Relaxed structures: In0.375Ga0.625As0.375Sb0.625/In0.25Al0.75Sb on GaSb(001)

Each layer is strained to the substrate's lattice, and an alloy is one quasirandom cell.

A superlattice of the two layers (Al17As10Ga15In16Sb38), relaxed in r2SCAN:
96
Lattice="8.6394 0 0 0 8.6394 0 0 0 37.424" pbc="T T T"
Ga 4.265 0.048 0.723
In 0.062 0.008 0.811
Ga 4.333 4.263 0.799
Ga 8.618 4.269 0.807
As 2.179 4.221 2.111
As 2.304 0.084 2.219
As 6.453 4.23 2.166
Sb 6.343 0.068 2.33
Ga 2.228 2.194 3.571
In 2.277 6.434 3.625
Ga 6.427 2.313 3.713
In 6.339 6.309 3.792
Sb 0.046 2.219 5.077
Sb 4.281 2.289 5.271
Sb 0.037 6.457 5.254
As 4.252 6.322 5.385
In 0.005 0.07 6.829
In 4.312 8.545 6.803
In 0.12 4.286 6.946
Ga 4.206 4.391 6.919
Sb 6.391 4.339 8.453
As 2.263 4.35 8.467
Sb 2.155 8.623 8.564
Sb 6.486 8.607 8.563
Ga 2.208 2.308 9.867
Ga 6.437 2.189 9.973
Ga 2.113 6.341 9.983
Ga 6.568 6.431 10.087
Sb 0.038 2.285 11.369
As 0.054 6.327 11.429
Sb 4.282 2.195 11.477
Sb 4.299 6.461 11.523
In 0.131 8.554 12.873
Ga 4.197 0.033 12.974
Ga 4.314 4.305 13.041
Ga 0.019 4.376 12.988
As 6.471 4.284 14.328
Sb 6.409 0.069 14.392
As 2.182 4.274 14.367
As 2.247 0.066 14.468
Ga 2.192 2.207 15.781
Ga 6.471 2.301 15.797
In 6.367 6.378 15.935
In 2.276 6.454 15.922
Sb 0.003 2.276 17.292
Sb 4.338 2.21 17.376
Sb 8.635 6.395 17.509
As 4.331 6.464 17.601
Al 4.364 8.589 18.892
In 8.59 0.077 19.002
Al 8.623 4.274 19.037
Al 4.335 4.394 18.958
Sb 2.273 0.02 20.499
Sb 2.179 4.308 20.485
Sb 6.456 4.302 20.601
Sb 6.358 0.022 20.666
In 2.202 2.166 22.242
Al 6.437 2.177 22.224
In 2.166 6.481 22.209
Al 6.466 6.468 22.167
Sb 8.552 2.159 23.842
Sb 4.421 6.474 23.846
Sb 8.532 6.485 23.825
Sb 4.41 2.167 23.921
Al 4.354 4.345 25.413
Al 8.593 4.331 25.389
Al 4.358 8.615 25.417
Al 8.593 8.631 25.392
Sb 2.157 4.401 26.89
Sb 2.15 8.557 26.903
Sb 6.483 0 27.014
Sb 6.47 4.319 27.002
Al 2.169 6.471 28.549
Al 6.466 6.474 28.547
In 2.17 2.166 28.568
Al 6.461 2.164 28.556
Sb 8.623 6.402 30.069
Sb 4.333 6.49 30.134
Sb 4.419 2.138 30.235
Sb 8.532 2.233 30.173
Al 4.371 4.341 31.712
Al 8.563 4.351 31.742
Al 4.369 8.605 31.773
In 8.58 8.603 31.776
Sb 2.158 4.336 33.145
Sb 2.239 8.615 33.319
Sb 6.451 4.353 33.392
Sb 6.389 8.599 33.513
In 2.167 2.223 34.932
Al 6.449 2.19 34.968
In 2.189 6.405 34.997
Al 6.442 6.438 35.07
Sb 4.376 2.186 36.609
Sb 8.561 2.232 36.563
Sb 8.578 6.37 36.637
Sb 4.371 6.448 36.729
